Relaxed structures: Pm-3m NbIr3(100) on P-43m Cu3VSe4(100)

4 cells of NbIr3(100) on 2 of Cu3VSe4(100), with [001] along [011]; the film is strained by +0.9% and +0.9% in the plane and −0.5% along its normal. The learned potential PET-MAD placed the film on the substrate, for up to three pairs of terminations. DFT then relaxed up to 6 Å on each side of the interface, with the rest of the substrate held and the rest of the film rigid, and the same atoms of each slab alone.

The interface (24 Cu, 36 Ir, 12 Nb, 32 Se and 8 V atoms), relaxed in r2SCAN+rVV10:
112
Lattice="5.5464 5.5464 0 -5.5464 5.5464 0 0 0 46.08" pbc="T T F"
Cu 2.764 2.769 7.095
Se 1.376 1.379 8.243
Se -1.466 4.08 8.188
Se 1.457 7.002 8.185
Se -1.387 9.703 8.243
Cu -0.022 2.81 9.579
V 2.768 2.768 9.637
Cu -2.738 5.523 9.576
Cu 2.727 5.563 9.578
Cu 0.015 8.27 9.577
V 2.77 8.315 9.551
Se 4.125 6.958 10.932
Se 1.412 9.669 10.931
Se 1.412 4.126 10.954
Se -1.422 6.956 10.953
Cu -2.773 2.773 12.36
Cu 2.773 2.773 12.36
Se 1.415 1.415 13.775
Se -1.415 4.131 13.775
Se 4.131 4.131 13.775
Se 1.415 6.962 13.775
V -2.773 2.773 15.133
Cu 0 2.773 15.133
V 2.773 2.773 15.133
Cu -2.773 5.546 15.133
Cu 2.773 5.546 15.133
Cu 0 8.32 15.133
Se -1.415 1.415 16.491
Se -4.131 4.131 16.491
Se 1.415 4.131 16.491
Se -1.415 6.962 16.491
Cu -2.773 2.773 17.906
Cu 2.773 2.773 17.906
Se 1.415 1.415 19.322
Se -1.415 4.131 19.322
Se 4.131 4.131 19.322
Se 1.415 6.962 19.322
V -2.773 2.773 20.679
Cu 0 2.773 20.679
V 2.773 2.773 20.679
Cu -2.773 5.546 20.679
Cu 2.773 5.546 20.679
Cu 0 8.32 20.679
Se -1.415 1.415 22.037
Se -4.131 4.131 22.037
Se 1.415 4.131 22.037
Se -1.415 6.962 22.037
Cu 2.942 2.95 23.427
Cu 2.647 8.198 23.451
Se -1.405 4.16 24.528
Se 1.503 1.516 24.606
Se 4.167 4.197 25.076
Se 1.345 7.039 25.176
Cu 0.043 2.882 25.758
Cu -2.669 5.614 25.765
V -2.69 2.921 26.212
V -2.807 8.26 26.29
Cu -0.123 8.669 26.837
Cu 3.594 5.057 27.195
Se -1.053 1.679 27.452
Se -3.89 4.561 27.481
Cu 1.277 6.636 27.587
Se 1.199 4 27.703
Se -1.536 6.726 27.717
Nb 2.63 8.179 29.383
Ir -0.15 2.608 29.537
Ir 2.574 5.366 29.507
Ir -0.152 8.098 29.464
Nb -2.917 8.165 29.485
Nb -0.178 10.887 29.496
Ir -2.928 5.396 29.567
Nb -0.174 5.357 29.623
Ir 3.986 6.753 31.323
Ir -1.545 9.521 31.335
Ir 1.22 9.512 31.328
Ir -1.568 3.96 31.39
Ir 1.226 3.969 31.394
Ir -4.324 6.762 31.372
Ir -1.551 6.765 31.39
Ir 1.233 6.771 31.374
Ir -0.165 2.592 33.325
Ir -2.941 5.369 33.321
Ir 2.622 5.374 33.315
Ir -0.157 8.154 33.322
Nb -0.162 5.371 33.386
Nb -2.939 8.139 33.409
Nb 2.608 8.138 33.401
Nb -0.163 10.918 33.383
Ir -1.55 3.984 35.238
Ir 1.225 3.983 35.236
Ir -4.323 6.757 35.238
Ir -1.548 6.757 35.236
Ir 1.223 6.757 35.238
Ir 3.998 6.757 35.236
Ir -1.55 9.53 35.238
Ir 1.225 9.53 35.236
Ir -0.162 2.595 37.207
Ir -2.935 5.368 37.207
Ir 2.611 5.368 37.207
Ir -0.162 8.142 37.207
Nb -0.16 5.371 37.273
Nb -2.933 8.145 37.273
Nb 2.613 8.145 37.273
Nb -0.16 10.918 37.273
Ir -1.546 3.983 39.013
Ir 1.226 3.98 39.014
Ir -4.319 6.756 39.013
Ir -1.547 6.753 39.014
Ir 1.227 6.756 39.013
Ir 3.999 6.753 39.014
Ir -1.546 9.529 39.013
Ir 1.226 9.527 39.014

The strained slab of Pm-3m NbIr3(100) alone (36 Ir and 12 Nb atoms), relaxed in r2SCAN+rVV10:
48
Lattice="5.5464 5.5464 0 -5.5464 5.5464 0 0 0 23.04" pbc="T T F"
Ir -0.138 2.643 6.829
Nb 2.635 2.643 6.769
Ir -2.911 5.416 6.829
Nb -0.138 5.416 6.769
Ir 2.636 5.416 6.829
Nb 5.408 5.416 6.769
Ir -0.138 8.189 6.829
Nb 2.635 8.189 6.769
Ir 1.249 1.256 8.636
Ir -1.524 4.029 8.636
Ir 1.249 4.029 8.635
Ir 4.022 4.029 8.636
Ir -1.524 6.802 8.635
Ir 1.249 6.802 8.636
Ir 4.022 6.802 8.635
Ir 1.249 9.575 8.635
Ir -0.138 2.643 10.611
Nb 2.635 2.643 10.617
Ir -2.911 5.416 10.611
Nb -0.138 5.416 10.617
Ir 2.635 5.416 10.611
Nb 5.409 5.416 10.617
Ir -0.138 8.189 10.611
Nb 2.635 8.189 10.617
Ir 1.248 1.256 12.493
Ir -1.525 4.029 12.493
Ir 1.249 4.029 12.491
Ir 4.021 4.029 12.493
Ir -1.524 6.802 12.491
Ir 1.248 6.803 12.493
Ir 4.022 6.802 12.491
Ir 1.249 9.575 12.491
Ir -0.138 2.64 14.462
Nb 2.638 2.643 14.528
Ir -2.911 5.414 14.462
Nb -0.136 5.417 14.528
Ir 2.635 5.414 14.462
Nb 5.411 5.417 14.528
Ir -0.138 8.187 14.462
Nb 2.638 8.19 14.528
Ir 1.252 1.255 16.268
Ir -1.522 4.028 16.268
Ir 1.25 4.025 16.269
Ir 4.025 4.028 16.268
Ir -1.523 6.799 16.269
Ir 1.252 6.801 16.268
Ir 4.024 6.799 16.269
Ir 1.25 9.572 16.269

The interface (24 Cu, 36 Ir, 12 Nb, 32 Se and 8 V atoms), relaxed in r2SCAN+rVV10:
112
Lattice="5.5464 5.5464 0 -5.5464 5.5464 0 0 0 44.8" pbc="T T F"
Cu 2.764 2.769 6.529
Se -1.466 4.08 7.622
Se 1.457 7.002 7.619
Se 1.376 1.379 7.676
Se -1.387 9.703 7.676
Cu -0.022 2.81 9.012
Cu -2.738 5.523 9.009
Cu 2.727 5.563 9.011
Cu 0.015 8.27 9.01
V 2.77 8.315 8.985
V 2.768 2.768 9.071
Se 1.412 4.126 10.387
Se -1.422 6.956 10.387
Se 4.125 6.958 10.366
Se 1.412 9.669 10.365
Cu -2.773 2.773 11.793
Cu 2.773 2.773 11.793
Se 1.415 1.415 13.209
Se -1.415 4.131 13.209
Se 4.131 4.131 13.209
Se 1.415 6.962 13.209
V -2.773 2.773 14.566
Cu 0 2.773 14.566
V 2.773 2.773 14.566
Cu -2.773 5.546 14.566
Cu 2.773 5.546 14.566
Cu 0 8.32 14.566
Se -1.415 1.415 15.924
Se -4.131 4.131 15.924
Se 1.415 4.131 15.924
Se -1.415 6.962 15.924
Cu -2.773 2.773 17.34
Cu 2.773 2.773 17.34
Se 1.415 1.415 18.755
Se -1.415 4.131 18.755
Se 4.131 4.131 18.755
Se 1.415 6.962 18.755
V -2.773 2.773 20.113
Cu 0 2.773 20.113
V 2.773 2.773 20.113
Cu -2.773 5.546 20.113
Cu 2.773 5.546 20.113
Cu 0 8.32 20.113
Se -1.415 1.415 21.471
Se -4.131 4.131 21.471
Se 1.415 4.131 21.471
Se -1.415 6.962 21.471
Cu 2.764 2.764 22.864
Cu 2.756 8.302 22.881
Se -4.168 6.921 24.237
Se 1.368 6.91 24.238
Se -1.398 9.688 24.238
Se -1.396 4.143 24.329
Cu 2.764 5.532 25.481
Cu -0.009 8.305 25.484
Cu -0.002 2.66 25.569
Cu -2.88 5.538 25.562
V -2.781 8.307 25.641
V 2.721 8.261 25.709
Cu -1.2 4.343 26.884
Se 1.449 4.173 27.009
Se 4.144 6.822 27.015
Se -1.368 6.989 27.008
Se 1.284 9.685 27.015
Ir -2.769 2.77 28.632
Ir 0.008 2.774 28.693
Ir -5.541 5.546 28.741
Ir -2.766 5.548 28.694
Ir 2.779 5.547 28.737
Ir -2.762 8.324 28.66
Ir 0.007 8.319 28.736
Ir 0.021 5.561 28.775
Nb -1.386 4.153 30.507
Nb -4.144 6.943 30.511
Nb 1.415 6.955 30.53
Nb -1.384 9.702 30.515
Ir -1.38 1.406 30.568
Ir 1.403 4.148 30.575
Ir -4.134 4.16 30.568
Ir -1.391 6.943 30.575
Ir -2.763 2.777 32.517
Ir 0.009 2.777 32.523
Ir -2.763 5.549 32.523
Ir 0.008 5.548 32.513
Ir -5.536 5.55 32.513
Ir 2.783 5.551 32.521
Ir -2.765 8.321 32.521
Ir 0.011 8.322 32.521
Ir -1.377 1.389 34.441
Ir -4.15 4.162 34.441
Nb -1.377 4.164 34.386
Ir 1.397 4.162 34.441
Nb -4.15 6.937 34.386
Ir -1.377 6.936 34.441
Nb 1.396 6.937 34.386
Nb -1.377 9.71 34.386
Ir -2.765 2.775 36.396
Ir 0.011 2.775 36.397
Ir -5.538 5.548 36.396
Ir -2.762 5.548 36.397
Ir 0.009 5.548 36.396
Ir 2.784 5.548 36.397
Ir -2.765 8.321 36.396
Ir 0.011 8.322 36.397
Ir -1.373 1.39 38.243
Ir -4.146 4.163 38.243
Nb -1.376 4.164 38.248
Ir 1.4 4.163 38.243
Nb -4.149 6.937 38.248
Ir -1.373 6.937 38.243
Nb 1.397 6.937 38.248
Nb -1.376 9.71 38.248

The strained slab of Pm-3m NbIr3(100) alone (36 Ir and 12 Nb atoms), relaxed in r2SCAN+rVV10:
48
Lattice="5.5464 5.5464 0 -5.5464 5.5464 0 0 0 23.04" pbc="T T F"
Ir -2.76 2.784 6.79
Ir 0.013 2.783 6.79
Ir -5.534 5.557 6.79
Ir -2.761 5.557 6.79
Ir 0.013 5.557 6.79
Ir 2.786 5.557 6.79
Ir -2.76 8.33 6.79
Ir 0.013 8.33 6.79
Nb -1.374 4.171 8.505
Nb -4.147 6.944 8.505
Nb 1.399 6.944 8.505
Nb -1.374 9.717 8.505
Ir -1.374 1.397 8.603
Ir -4.147 4.17 8.603
Ir 1.399 4.17 8.604
Ir -1.374 6.944 8.603
Ir -2.761 2.784 10.555
Ir 0.012 2.784 10.555
Ir -5.534 5.557 10.555
Ir -2.761 5.557 10.555
Ir 0.012 5.557 10.555
Ir 2.786 5.557 10.555
Ir -2.761 8.33 10.555
Ir 0.012 8.33 10.555
Nb 1.399 1.399 12.406
Nb -1.374 4.172 12.406
Nb 4.172 4.172 12.406
Nb 1.399 6.945 12.406
Ir -1.374 1.397 12.461
Ir -4.147 4.17 12.461
Ir 1.399 4.17 12.461
Ir -1.374 6.943 12.461
Ir -2.762 2.783 14.416
Ir 0.014 2.783 14.417
Ir -5.535 5.556 14.416
Ir -2.76 5.556 14.417
Ir 0.011 5.556 14.416
Ir 2.787 5.556 14.417
Ir -2.762 8.329 14.416
Ir 0.014 8.329 14.417
Ir -1.37 1.398 16.264
Ir -4.144 4.171 16.264
Nb -1.373 4.171 16.268
Ir 1.403 4.171 16.264
Nb -4.147 6.945 16.268
Ir -1.37 6.944 16.264
Nb 1.4 6.945 16.268
Nb -1.373 9.718 16.268
